Relaxed structures from a DFT study of a vacancy of N at the 180° domain wall on (10-10) in wurtzite AlN

They can include metastable forms and reference structures, such as a clean host or a free molecule. Learned potentials proposed many of the starting structures, and made any amorphous part.

The defect with the wall at one place (Al216N215, charge +3), relaxed in r2SCAN+rVV10:
431
Lattice="14.9181 0 0 0 12.4148 0 -0.0006 1.5534 24.2525" pbc="T T T"
N 2.711 2.243 0.938
Al 4.631 2.243 0.943
N 7.682 2.243 0.94
Al 9.602 2.243 0.944
N 12.657 2.243 0.94
Al 14.576 2.243 0.943
N 2.711 5.346 0.938
Al 4.631 5.346 0.943
N 7.681 5.346 0.94
Al 9.601 5.346 0.944
N 12.656 5.346 0.941
Al 14.576 5.346 0.944
Al 4.631 8.45 0.943
N 2.711 8.45 0.938
N 7.682 8.45 0.939
Al 9.601 8.45 0.944
N 12.657 8.45 0.94
Al 14.576 8.45 0.943
N 2.711 11.553 0.938
Al 4.631 11.553 0.943
N 7.682 11.554 0.939
Al 9.602 11.553 0.944
N 12.657 11.554 0.939
Al 14.576 11.553 0.942
N 0.243 0.691 1.808
Al 2.13 0.691 1.795
N 5.213 0.691 1.811
Al 7.1 0.691 1.797
N 10.186 0.691 1.81
Al 12.073 0.691 1.796
N 0.242 3.794 1.81
Al 2.129 3.795 1.796
N 5.213 3.794 1.811
Al 7.1 3.795 1.797
N 10.186 3.794 1.811
Al 12.073 3.794 1.797
N 0.243 6.899 1.808
Al 2.13 6.898 1.796
N 5.213 6.898 1.811
Al 7.1 6.898 1.797
N 10.186 6.898 1.81
Al 12.072 6.898 1.796
N 0.242 10.002 1.81
Al 2.129 10.002 1.796
N 5.213 10.002 1.811
Al 7.1 10.002 1.797
N 10.186 10.002 1.811
Al 12.073 10.002 1.796
N 2.722 0.691 3.6
Al 4.618 0.691 3.6
N 7.692 0.691 3.6
Al 9.587 0.691 3.599
N 12.667 0.691 3.599
Al 14.562 0.691 3.595
N 2.721 3.795 3.601
Al 4.617 3.795 3.601
N 7.692 3.795 3.6
Al 9.587 3.795 3.599
N 12.667 3.795 3.6
Al 14.562 3.795 3.598
N 2.721 6.898 3.601
Al 4.617 6.898 3.602
N 7.691 6.898 3.6
Al 9.586 6.898 3.599
N 12.666 6.898 3.598
Al 14.562 6.899 3.595
N 2.721 10.002 3.601
Al 4.617 10.001 3.601
N 7.692 10.001 3.6
Al 9.587 10.001 3.599
N 12.667 10.002 3.6
Al 14.562 10.002 3.597
N 0.236 2.241 4.492
Al 2.132 2.243 4.476
N 5.206 2.243 4.497
Al 7.102 2.244 4.478
N 10.179 2.243 4.493
Al 12.073 2.243 4.475
N 0.236 5.348 4.49
Al 2.132 5.348 4.479
N 5.205 5.346 4.498
Al 7.101 5.347 4.48
N 10.178 5.348 4.493
Al 12.072 5.348 4.475
N 0.236 8.449 4.49
Al 2.132 8.449 4.479
Al 7.101 8.45 4.48
N 10.178 8.449 4.493
Al 12.072 8.449 4.475
N 5.205 8.45 4.498
N 0.236 11.555 4.492
Al 2.132 11.554 4.476
N 5.206 11.554 4.497
Al 7.102 11.553 4.478
N 10.179 11.554 4.493
Al 12.073 11.554 4.475
N 2.728 2.243 6.285
Al 4.618 2.244 6.285
N 7.698 2.245 6.284
Al 9.584 2.245 6.279
N 12.673 2.242 6.282
Al 14.556 2.24 6.272
N 2.726 5.347 6.288
Al 4.615 5.348 6.287
N 7.697 5.348 6.284
Al 9.583 5.35 6.28
N 12.672 5.348 6.28
Al 14.555 5.354 6.271
N 2.726 8.45 6.288
Al 4.615 8.449 6.287
N 7.697 8.449 6.284
Al 9.583 8.447 6.28
N 12.672 8.449 6.28
Al 14.555 8.443 6.271
N 2.728 11.554 6.285
Al 4.618 11.553 6.285
N 7.698 11.552 6.284
Al 9.584 11.552 6.279
N 12.673 11.555 6.282
Al 14.556 11.557 6.271
Al 2.148 0.691 7.129
Al 7.117 0.691 7.133
Al 12.083 0.691 7.13
N 0.223 3.796 7.136
Al 2.149 3.794 7.134
Al 7.114 3.797 7.138
N 10.169 3.797 7.148
Al 12.086 3.797 7.129
Al 2.143 6.898 7.144
Al 7.113 6.898 7.143
Al 12.085 6.899 7.137
N 0.223 10.001 7.136
Al 2.149 10.003 7.134
Al 7.114 10 7.138
N 10.169 10 7.148
Al 12.086 10 7.13
N 0.224 0.691 7.159
N 5.194 0.691 7.162
N 10.167 0.691 7.151
N 5.191 3.794 7.163
N 0.22 6.899 7.159
N 5.192 6.898 7.162
N 10.167 6.898 7.156
N 5.191 10.002 7.163
Al 0.335 0.691 9.011
N 2.243 0.691 9.033
Al 5.316 0.691 9.024
N 7.224 0.691 9.026
Al 10.258 0.691 9.009
N 12.185 0.691 9.029
Al 0.301 3.828 8.974
N 2.22 3.787 9.042
Al 5.307 3.805 9.028
N 7.217 3.8 9.03
Al 10.263 3.81 9.007
N 12.191 3.796 9.024
Al 0.315 6.899 9.022
N 2.229 6.899 9.039
Al 5.295 6.899 9.029
N 7.213 6.899 9.032
Al 10.264 6.899 9.022
N 12.189 6.899 9.028
Al 0.301 9.969 8.974
N 2.22 10.01 9.042
Al 5.307 9.993 9.028
N 7.217 9.998 9.03
Al 10.263 9.988 9.007
N 12.191 10.001 9.024
Al 2.866 2.24 9.851
N 4.733 2.243 9.914
Al 7.795 2.248 9.87
Al 12.741 2.243 9.874
N 14.642 2.242 9.891
N 9.682 2.25 9.879
Al 2.824 5.349 9.887
N 4.707 5.346 9.909
N 9.69 5.348 9.906
N 14.653 5.343 9.916
Al 7.8 5.352 9.887
Al 12.755 5.351 9.888
Al 2.824 8.448 9.887
Al 7.8 8.446 9.887
N 9.69 8.45 9.906
Al 12.755 8.447 9.888
N 4.707 8.452 9.909
N 14.653 8.454 9.916
Al 7.795 11.55 9.87
N 9.682 11.547 9.879
Al 2.866 11.558 9.851
N 4.733 11.555 9.914
Al 12.741 11.554 9.874
N 14.642 11.555 9.891
Al 0.476 2.586 11.495
Al 0.476 11.212 11.495
Al 10.224 2.328 11.648
Al 10.224 11.469 11.648
N 2.242 2.237 11.698
Al 5.351 2.241 11.699
N 7.257 2.235 11.699
N 12.158 2.267 11.68
N 2.226 5.339 11.7
N 12.181 5.347 11.696
Al 0.335 5.397 11.7
Al 5.322 5.354 11.692
N 7.211 5.35 11.692
Al 10.281 5.364 11.695
Al 0.335 8.4 11.7
Al 5.322 8.444 11.692
N 7.211 8.448 11.692
Al 10.281 8.434 11.695
N 2.226 8.459 11.7
N 12.181 8.451 11.696
N 12.158 11.53 11.68
N 2.242 11.561 11.698
Al 5.351 11.557 11.699
N 7.257 11.563 11.699
Al 2.868 3.821 12.612
N 4.745 3.789 12.589
Al 7.792 3.813 12.597
N 9.69 3.818 12.601
Al 12.743 3.805 12.598
N 14.657 3.803 12.602
Al 2.83 6.899 12.597
N 4.72 6.899 12.591
Al 7.797 6.899 12.593
N 9.697 6.899 12.598
Al 12.748 6.899 12.6
N 14.653 6.899 12.612
Al 2.868 9.977 12.612
N 4.745 10.009 12.589
Al 7.792 9.985 12.597
N 9.69 9.98 12.601
Al 12.743 9.993 12.598
N 14.657 9.995 12.602
Al 2.851 13.106 12.592
N 4.733 13.106 12.592
Al 7.846 13.106 12.591
N 9.859 13.106 12.592
Al 12.067 13.106 12.592
Al 0.357 3.811 14.402
N 2.246 3.793 14.382
Al 5.331 3.804 14.393
N 7.218 3.8 14.386
Al 10.278 3.809 14.399
N 12.183 3.793 14.383
Al 0.339 6.899 14.407
N 2.233 6.899 14.383
Al 5.318 6.899 14.389
N 7.212 6.899 14.383
Al 10.281 6.899 14.396
N 12.181 6.899 14.388
Al 0.357 9.988 14.402
N 2.246 10.005 14.382
Al 5.331 9.994 14.393
N 7.218 9.999 14.386
Al 10.278 9.989 14.399
N 12.183 10.005 14.383
N 2.244 13.106 14.38
Al 5.351 13.107 14.386
N 7.259 13.106 14.374
N 12.162 13.106 14.413
Al 10.226 13.107 14.49
Al 0.478 13.107 14.804
N 4.747 2.238 15.275
Al 2.872 2.276 15.299
Al 7.795 2.259 15.3
N 9.692 2.263 15.301
Al 12.747 2.256 15.297
N 14.657 2.26 15.292
N 4.724 5.346 15.278
N 14.667 5.342 15.283
Al 2.832 5.357 15.295
Al 7.8 5.354 15.293
N 9.698 5.351 15.287
Al 12.764 5.352 15.295
Al 2.832 8.441 15.295
Al 7.8 8.444 15.293
N 9.698 8.448 15.287
Al 12.764 8.446 15.295
N 4.724 8.452 15.278
N 14.667 8.456 15.283
Al 2.872 11.523 15.299
Al 7.795 11.539 15.3
N 9.692 11.536 15.301
Al 12.747 11.543 15.297
N 14.657 11.539 15.292
N 4.747 11.56 15.275
N 2.229 2.242 17.061
Al 5.322 2.244 17.091
N 7.213 2.243 17.077
N 12.183 2.246 17.077
Al 0.336 2.277 17.144
Al 10.281 2.254 17.107
N 2.233 5.347 17.071
Al 5.314 5.349 17.083
N 7.209 5.348 17.074
N 12.179 5.348 17.074
Al 0.337 5.356 17.09
Al 10.28 5.352 17.089
Al 0.337 8.443 17.09
Al 5.314 8.449 17.083
Al 10.28 8.447 17.089
N 2.233 8.452 17.071
N 7.209 8.451 17.074
N 12.179 8.45 17.074
Al 0.336 11.522 17.144
Al 10.281 11.545 17.107
N 2.229 11.557 17.061
Al 5.322 11.555 17.091
N 7.213 11.555 17.077
N 12.183 11.553 17.077
Al 2.828 3.803 17.982
N 4.72 3.794 17.964
Al 7.797 3.8 17.983
N 9.694 3.801 17.977
Al 12.757 3.805 17.988
N 14.658 3.812 17.982
Al 2.825 6.899 17.98
N 4.719 6.899 17.966
Al 7.795 6.899 17.981
N 9.692 6.899 17.974
Al 12.764 6.899 17.983
N 14.662 6.899 17.971
Al 2.828 9.996 17.981
N 4.72 10.005 17.964
Al 7.797 9.998 17.983
N 9.694 9.997 17.977
Al 12.757 9.994 17.988
N 14.658 9.986 17.982
Al 2.829 13.107 17.981
N 4.72 13.107 17.965
Al 7.8 13.107 17.983
N 9.699 13.107 17.972
Al 12.76 13.107 17.985
N 14.668 13.107 17.961
Al 0.333 3.804 19.787
N 2.23 3.795 19.758
Al 5.307 3.796 19.772
N 7.204 3.796 19.762
Al 10.276 3.799 19.781
N 12.175 3.797 19.767
Al 0.332 6.899 19.776
N 2.23 6.899 19.759
Al 5.306 6.899 19.771
N 7.203 6.899 19.762
Al 10.276 6.899 19.776
N 12.176 6.899 19.763
Al 0.333 9.995 19.787
N 2.23 10.004 19.758
Al 5.307 10.002 19.772
N 7.204 10.003 19.762
Al 10.276 10 19.781
N 12.175 10.002 19.767
Al 0.334 13.107 19.783
N 2.23 13.107 19.755
Al 5.308 13.107 19.773
N 7.205 13.107 19.761
Al 10.278 13.107 19.779
N 12.179 13.107 19.763
Al 2.824 2.244 20.659
N 4.717 2.244 20.653
Al 7.796 2.244 20.66
N 9.691 2.244 20.658
Al 12.766 2.245 20.663
N 14.662 2.245 20.655
Al 2.824 5.349 20.659
N 4.716 5.347 20.654
Al 7.794 5.349 20.661
N 9.689 5.349 20.661
Al 12.765 5.35 20.664
N 14.661 5.351 20.661
N 9.689 8.45 20.661
Al 12.765 8.449 20.664
N 14.661 8.448 20.661
Al 2.824 8.45 20.659
N 4.716 8.452 20.654
Al 7.794 8.45 20.66
Al 2.824 11.554 20.659
N 4.717 11.555 20.653
Al 7.796 11.554 20.66
N 9.691 11.555 20.658
Al 12.766 11.553 20.663
N 14.662 11.554 20.654
N 2.223 2.244 22.443
N 7.196 2.244 22.445
N 12.168 2.244 22.447
N 2.223 5.347 22.444
N 7.195 5.348 22.446
N 12.167 5.348 22.449
N 2.223 8.452 22.444
N 7.195 8.451 22.446
N 12.167 8.451 22.449
N 2.223 11.555 22.443
N 7.195 11.555 22.445
N 12.168 11.555 22.447
Al 0.336 2.244 22.463
Al 5.309 2.244 22.46
Al 10.28 2.244 22.463
Al 0.336 5.349 22.465
Al 5.308 5.348 22.459
Al 10.28 5.348 22.464
Al 0.336 8.45 22.465
Al 5.308 8.451 22.459
Al 10.28 8.451 22.464
Al 0.336 11.555 22.462
Al 5.309 11.555 22.46
Al 10.28 11.555 22.463
Al 2.807 3.796 23.314
N 4.726 3.796 23.316
Al 7.778 3.796 23.316
N 9.698 3.796 23.319
Al 12.751 3.796 23.317
N 14.671 3.796 23.317
Al 2.807 6.9 23.315
N 4.726 6.9 23.317
Al 7.778 6.9 23.316
N 9.697 6.899 23.32
Al 12.751 6.899 23.318
N 14.671 6.899 23.32
Al 2.807 10.003 23.314
N 4.726 10.004 23.316
Al 7.778 10.003 23.316
N 9.698 10.003 23.319
Al 12.751 10.003 23.317
N 14.671 10.004 23.317
Al 2.808 13.107 23.314
N 4.726 13.107 23.316
Al 7.779 13.107 23.316
N 9.699 13.107 23.319
Al 12.751 13.107 23.317
N 14.671 13.107 23.316

The defect with the wall at one place (Al216N215, charge +3), relaxed in r2SCAN+rVV10:
431
Lattice="14.9181 0 0 0 12.4148 0 -0.0006 1.5534 24.2525" pbc="T T T"
N 2.713 2.243 0.938
Al 4.633 2.243 0.941
N 7.685 2.243 0.939
Al 9.604 2.243 0.943
N 12.659 2.243 0.941
Al 14.578 2.243 0.943
N 2.713 5.347 0.938
Al 4.633 5.346 0.941
N 7.684 5.346 0.939
Al 9.603 5.346 0.944
N 12.659 5.346 0.942
Al 14.578 5.346 0.944
N 2.713 8.45 0.937
Al 4.633 8.45 0.941
N 7.684 8.45 0.939
Al 9.604 8.45 0.943
N 12.659 8.45 0.94
Al 14.578 8.45 0.943
N 2.713 11.553 0.938
Al 4.633 11.553 0.941
N 7.685 11.554 0.939
Al 9.604 11.553 0.943
N 12.659 11.553 0.94
Al 14.578 11.553 0.943
N 0.246 0.691 1.809
Al 2.133 0.691 1.796
N 5.216 0.691 1.809
Al 7.104 0.691 1.797
N 10.19 0.691 1.81
Al 12.076 0.691 1.797
N 0.245 3.794 1.81
Al 2.132 3.795 1.796
N 5.216 3.794 1.81
Al 7.103 3.795 1.797
N 10.189 3.794 1.81
Al 12.076 3.795 1.798
N 0.246 6.899 1.809
Al 2.133 6.898 1.797
N 5.216 6.898 1.81
Al 7.103 6.898 1.797
N 10.189 6.898 1.81
Al 12.076 6.898 1.798
N 0.245 10.002 1.809
Al 2.132 10.001 1.796
N 5.216 10.002 1.809
Al 7.103 10.002 1.797
N 10.19 10.002 1.81
Al 12.076 10.001 1.798
N 2.725 0.691 3.599
Al 4.62 0.691 3.597
N 7.697 0.691 3.599
Al 9.591 0.691 3.597
N 12.671 0.691 3.6
Al 14.565 0.691 3.595
N 2.725 3.796 3.599
Al 4.62 3.796 3.598
N 7.696 3.795 3.599
Al 9.591 3.796 3.598
N 12.671 3.796 3.6
Al 14.565 3.796 3.596
N 2.726 6.898 3.599
Al 4.62 6.898 3.599
N 7.696 6.898 3.599
Al 9.59 6.898 3.597
N 12.671 6.898 3.599
Al 14.565 6.898 3.595
N 2.725 10.001 3.599
Al 4.62 10.001 3.598
N 7.697 10.001 3.599
Al 9.591 10.001 3.597
N 12.671 10.001 3.6
Al 14.565 10 3.596
N 0.241 2.243 4.49
Al 2.139 2.244 4.478
N 5.211 2.243 4.494
Al 7.109 2.244 4.481
N 10.184 2.243 4.492
Al 12.081 2.244 4.479
N 0.241 5.348 4.492
Al 2.139 5.348 4.482
N 5.21 5.346 4.495
Al 7.108 5.347 4.483
N 10.184 5.347 4.493
Al 12.081 5.348 4.482
N 0.241 8.449 4.492
Al 2.139 8.449 4.482
Al 7.108 8.449 4.483
N 10.184 8.449 4.493
Al 12.081 8.449 4.482
N 5.21 8.45 4.495
N 0.241 11.553 4.49
Al 2.139 11.552 4.478
N 5.211 11.554 4.494
Al 7.109 11.553 4.481
N 10.185 11.553 4.492
Al 12.081 11.553 4.479
N 2.727 2.245 6.284
Al 4.627 2.245 6.277
N 7.696 2.245 6.285
Al 9.592 2.246 6.271
N 12.672 2.244 6.285
Al 14.569 2.245 6.267
N 2.726 5.349 6.288
Al 4.625 5.348 6.28
N 7.695 5.348 6.286
N 12.672 5.349 6.286
Al 9.591 5.351 6.274
Al 14.568 5.354 6.27
N 2.726 8.448 6.288
Al 4.625 8.448 6.28
N 7.695 8.449 6.286
Al 9.591 8.446 6.274
N 12.672 8.448 6.286
Al 14.568 8.443 6.27
N 2.727 11.551 6.284
Al 4.627 11.552 6.277
N 7.696 11.552 6.284
Al 9.592 11.551 6.271
N 12.672 11.553 6.285
Al 14.569 11.552 6.267
Al 2.14 0.691 7.142
Al 12.073 0.691 7.149
N 0.244 0.691 7.175
N 5.214 0.691 7.18
Al 7.107 0.691 7.155
N 10.182 0.691 7.174
N 0.243 3.798 7.171
Al 2.14 3.799 7.158
N 5.208 3.794 7.185
Al 7.103 3.797 7.161
N 10.181 3.797 7.175
Al 12.071 3.799 7.153
N 0.238 6.898 7.189
Al 2.135 6.898 7.168
N 5.207 6.899 7.186
Al 7.102 6.898 7.166
N 10.182 6.898 7.183
Al 12.075 6.898 7.165
N 0.243 9.999 7.171
Al 2.14 9.998 7.158
N 5.208 10.003 7.185
Al 7.103 10 7.161
N 10.181 10 7.175
Al 12.071 9.998 7.153
Al 9.58 0.691 8.949
Al 14.548 0.691 8.936
Al 14.547 3.825 8.928
Al 14.547 9.972 8.928
N 2.755 0.691 8.955
Al 4.653 0.691 8.968
N 7.699 0.691 8.965
N 12.673 0.691 8.965
N 2.736 3.794 8.975
Al 4.632 3.8 8.974
N 7.698 3.798 8.968
Al 9.58 3.811 8.953
N 12.672 3.798 8.966
N 2.726 6.899 8.978
Al 4.619 6.899 8.974
N 7.698 6.899 8.971
Al 9.583 6.899 8.968
N 12.676 6.899 8.973
Al 14.56 6.899 8.971
N 2.736 10.003 8.975
Al 4.632 9.997 8.974
N 7.698 9.999 8.968
Al 9.58 9.986 8.953
N 12.672 9.999 8.966
N 0.235 2.247 9.8
Al 2.195 2.228 9.79
Al 7.129 2.246 9.823
N 10.164 2.248 9.824
Al 12.078 2.247 9.802
Al 2.155 5.348 9.836
N 10.166 5.347 9.845
Al 7.116 5.35 9.832
Al 12.081 5.351 9.83
Al 2.155 8.45 9.836
Al 7.116 8.447 9.832
Al 12.081 8.446 9.83
N 10.166 8.45 9.845
N 10.164 11.549 9.824
N 0.235 11.55 9.8
Al 2.195 11.569 9.79
Al 7.129 11.551 9.823
Al 12.078 11.551 9.802
N 5.204 2.244 9.861
N 0.224 5.339 9.858
N 5.193 5.348 9.851
N 5.193 8.449 9.851
N 0.224 8.458 9.858
N 5.204 11.553 9.861
Al 0.398 2.563 11.558
Al 0.398 11.235 11.558
N 2.2 2.238 11.728
Al 5.337 2.239 11.727
N 7.272 2.234 11.717
Al 10.199 2.317 11.668
N 12.199 2.259 11.698
N 2.231 5.341 11.729
N 7.216 5.348 11.718
N 12.184 5.349 11.717
Al 0.318 5.397 11.726
Al 5.303 5.352 11.72
Al 10.26 5.364 11.717
Al 0.318 8.4 11.726
Al 5.303 8.446 11.72
N 7.216 8.449 11.718
Al 10.26 8.433 11.717
N 12.184 8.448 11.717
N 2.231 8.457 11.729
Al 10.199 11.481 11.668
N 12.199 11.538 11.698
N 2.2 11.56 11.728
Al 5.337 11.559 11.727
N 7.272 11.564 11.717
Al 2.853 3.815 12.605
N 4.725 3.784 12.591
Al 7.795 3.813 12.592
N 9.686 3.814 12.602
Al 12.734 3.813 12.597
N 14.631 3.825 12.622
Al 2.83 6.899 12.594
N 4.71 6.899 12.596
Al 7.795 6.899 12.588
N 9.684 6.899 12.601
Al 12.748 6.899 12.593
N 14.641 6.899 12.619
Al 2.853 9.983 12.605
N 4.725 10.014 12.591
Al 7.795 9.985 12.592
N 9.686 9.983 12.602
Al 12.734 9.985 12.597
N 14.631 9.972 12.622
Al 2.831 13.106 12.587
N 4.71 13.106 12.592
Al 7.85 13.106 12.587
N 9.842 13.106 12.595
Al 12.113 13.106 12.601
Al 0.353 3.815 14.416
N 2.238 3.793 14.384
Al 5.326 3.803 14.396
N 7.212 3.799 14.384
Al 10.275 3.808 14.405
N 12.175 3.793 14.387
Al 0.335 6.899 14.414
N 2.228 6.899 14.385
Al 5.315 6.899 14.394
N 7.207 6.899 14.383
Al 10.277 6.899 14.4
N 12.176 6.899 14.388
Al 0.353 9.983 14.416
N 2.238 10.005 14.384
Al 5.326 9.995 14.396
N 7.212 9.999 14.384
Al 10.275 9.99 14.405
N 12.175 10.005 14.387
N 2.243 13.107 14.386
Al 5.343 13.106 14.389
N 7.25 13.106 14.372
N 12.157 13.106 14.421
Al 10.225 13.106 14.489
Al 0.479 13.106 14.812
N 4.742 2.239 15.276
Al 2.866 2.276 15.3
Al 7.788 2.258 15.298
N 9.687 2.261 15.3
Al 12.741 2.258 15.3
N 14.652 2.259 15.294
N 4.719 5.346 15.278
N 14.661 5.345 15.29
Al 2.826 5.357 15.294
Al 7.794 5.354 15.291
N 9.692 5.35 15.287
Al 12.757 5.353 15.296
Al 2.826 8.441 15.294
Al 7.794 8.444 15.291
N 9.692 8.448 15.287
Al 12.757 8.445 15.296
N 4.719 8.452 15.278
N 14.661 8.453 15.29
Al 2.866 11.522 15.3
Al 7.788 11.54 15.298
N 9.687 11.537 15.3
Al 12.741 11.54 15.3
N 14.652 11.539 15.294
N 4.742 11.559 15.276
N 2.225 2.242 17.062
Al 5.318 2.244 17.092
N 7.209 2.243 17.077
N 12.179 2.246 17.079
Al 0.333 2.277 17.148
Al 10.276 2.253 17.107
N 2.229 5.347 17.072
Al 5.31 5.349 17.083
N 7.205 5.347 17.073
N 12.174 5.348 17.076
Al 0.334 5.357 17.094
Al 10.275 5.352 17.09
Al 0.334 8.442 17.094
Al 5.31 8.45 17.083
Al 10.275 8.447 17.09
N 12.174 8.45 17.076
N 2.229 8.452 17.072
N 7.205 8.451 17.073
Al 0.333 11.522 17.148
Al 10.276 11.545 17.107
N 2.225 11.556 17.062
Al 5.319 11.555 17.092
N 7.209 11.555 17.077
N 12.179 11.552 17.079
Al 2.825 3.803 17.982
N 4.717 3.793 17.964
Al 7.793 3.8 17.983
N 9.691 3.801 17.977
Al 12.754 3.805 17.989
N 14.654 3.812 17.984
Al 2.822 6.899 17.981
N 4.716 6.899 17.965
Al 7.791 6.899 17.98
N 9.688 6.899 17.974
Al 12.76 6.899 17.984
N 14.659 6.899 17.975
Al 2.825 9.995 17.982
N 4.717 10.005 17.964
Al 7.793 9.998 17.982
N 9.691 9.998 17.977
Al 12.754 9.993 17.989
N 14.654 9.986 17.984
Al 2.827 13.107 17.982
N 4.717 13.107 17.965
Al 7.797 13.107 17.983
N 9.695 13.107 17.972
Al 12.757 13.107 17.986
N 14.665 13.107 17.962
Al 0.331 3.804 19.789
N 2.228 3.795 19.759
Al 5.306 3.796 19.772
N 7.202 3.796 19.762
Al 10.274 3.799 19.781
N 12.173 3.797 19.768
Al 0.33 6.899 19.778
N 2.228 6.899 19.76
Al 5.305 6.899 19.77
N 7.201 6.899 19.761
Al 10.274 6.899 19.776
N 12.173 6.899 19.765
Al 0.331 9.995 19.789
N 2.228 10.004 19.759
Al 5.306 10.002 19.772
N 7.202 10.003 19.762
Al 10.274 10 19.781
N 12.173 10.002 19.768
Al 0.332 13.107 19.785
N 2.228 13.107 19.756
Al 5.307 13.107 19.773
N 7.204 13.107 19.761
Al 10.276 13.107 19.78
N 12.177 13.107 19.764
Al 2.824 2.244 20.659
N 4.716 2.244 20.653
Al 7.794 2.244 20.66
N 9.689 2.244 20.658
Al 12.765 2.245 20.664
N 14.661 2.245 20.656
Al 2.823 5.349 20.659
N 4.715 5.347 20.653
Al 7.793 5.349 20.66
N 9.687 5.349 20.661
Al 12.764 5.35 20.665
N 14.659 5.351 20.663
Al 2.823 8.45 20.659
N 9.688 8.45 20.66
Al 12.764 8.449 20.665
N 14.659 8.448 20.663
N 4.715 8.451 20.653
Al 7.793 8.45 20.66
Al 2.824 11.554 20.659
N 4.716 11.555 20.653
Al 7.794 11.554 20.66
N 9.689 11.555 20.658
Al 12.765 11.553 20.664
N 14.661 11.554 20.655
N 2.223 2.244 22.443
N 7.196 2.244 22.445
N 12.168 2.244 22.448
N 2.223 5.348 22.444
N 7.195 5.348 22.446
N 12.167 5.348 22.45
N 2.223 8.452 22.444
N 7.195 8.451 22.446
N 12.167 8.451 22.45
N 2.223 11.555 22.443
N 7.196 11.555 22.445
N 12.168 11.555 22.448
Al 0.336 2.244 22.463
Al 5.309 2.244 22.459
Al 10.28 2.244 22.463
Al 0.336 5.349 22.465
Al 5.309 5.348 22.459
Al 10.28 5.348 22.464
Al 0.336 8.45 22.465
Al 5.309 8.451 22.459
Al 10.28 8.45 22.463
Al 0.336 11.555 22.463
Al 5.309 11.555 22.459
Al 10.28 11.555 22.463
Al 2.808 3.796 23.315
N 4.726 3.796 23.315
Al 7.779 3.796 23.316
N 9.699 3.796 23.318
Al 12.752 3.796 23.318
N 14.672 3.796 23.317
Al 2.808 6.9 23.315
N 4.726 6.9 23.315
Al 7.779 6.9 23.316
N 9.698 6.899 23.319
Al 12.752 6.9 23.319
N 14.672 6.899 23.32
Al 2.808 10.003 23.314
N 4.726 10.003 23.315
Al 7.779 10.003 23.315
N 9.699 10.003 23.318
Al 12.752 10.003 23.317
N 14.672 10.003 23.317
Al 2.808 13.107 23.314
N 4.727 13.107 23.315
Al 7.78 13.107 23.315
N 9.699 13.107 23.318
Al 12.752 13.107 23.317
N 14.672 13.107 23.316
